Relaxed point defects in SrO (Fm-3m)

Each is one defect in a periodic cell, named by the atoms that it adds and removes. Nearby atoms may have rearranged, and its site needn't be the most stable one. Unless it was free, the lattice is the bulk crystal's, which may come from another functional.

One interstitial He atom (HeO27Sr27), relaxed in r2SCAN with the lattice free:
55
Lattice="7.754 0 -7.754 -7.754 -7.754 0 0 7.754 -7.754" pbc="T T T"
Sr 0.057 0.044 -15.489
Sr 5.157 5.144 -15.489
O 0.029 0.015 -12.945
O 2.607 2.594 -12.939
O 5.185 5.172 -12.945
Sr -2.561 -2.574 -10.353
Sr 0.021 0.008 -10.353
O 2.613 0.015 -10.361
Sr 5.157 0.044 -10.389
O 0.029 2.6 -10.361
Sr 2.607 2.594 -10.353
O 5.185 2.588 -10.361
Sr 0.057 5.144 -10.389
O 2.601 5.172 -10.361
O 0.017 -2.571 -10.35
O -2.558 0.004 -10.35
Sr -2.567 -5.162 -7.765
O 0.029 -5.166 -7.764
Sr -5.149 -2.58 -7.765
O -2.558 -2.571 -7.775
Sr 0.021 -2.574 -7.771
O 2.613 -2.582 -7.764
O -5.153 0.015 -7.764
Sr -2.561 0.008 -7.771
O 0.017 0.004 -7.775
Sr 2.609 0.014 -7.765
O -2.569 2.6 -7.764
Sr 0.027 2.596 -7.765
O 2.607 2.594 -7.772
O 5.148 0.053 -7.726
O 0.066 5.135 -7.726
Sr -2.567 -7.74 -5.187
Sr -5.147 -5.16 -5.185
O -2.561 -5.16 -5.185
Sr 0.021 -5.16 -5.185
Sr -7.727 -2.58 -5.187
O -5.147 -2.574 -5.185
Sr -2.567 -2.58 -5.183
O 0.029 -2.582 -5.179
Sr 2.607 -2.574 -5.185
Sr -5.147 0.007 -5.185
O -2.569 0.015 -5.179
Sr 0.027 0.014 -5.183
O 2.607 0.007 -5.185
Sr -2.561 2.594 -5.185
O 0.021 2.594 -5.185
Sr -5.149 -7.74 -2.605
Sr -7.727 -5.162 -2.605
O -5.147 -5.16 -2.599
Sr -2.567 -5.158 -2.605
Sr -5.145 -2.58 -2.605
O -2.606 -2.619 -2.644
O 0.066 0.053 -2.644
He -1.27 -1.283 -1.308
Sr -5.147 -5.16 -0.018
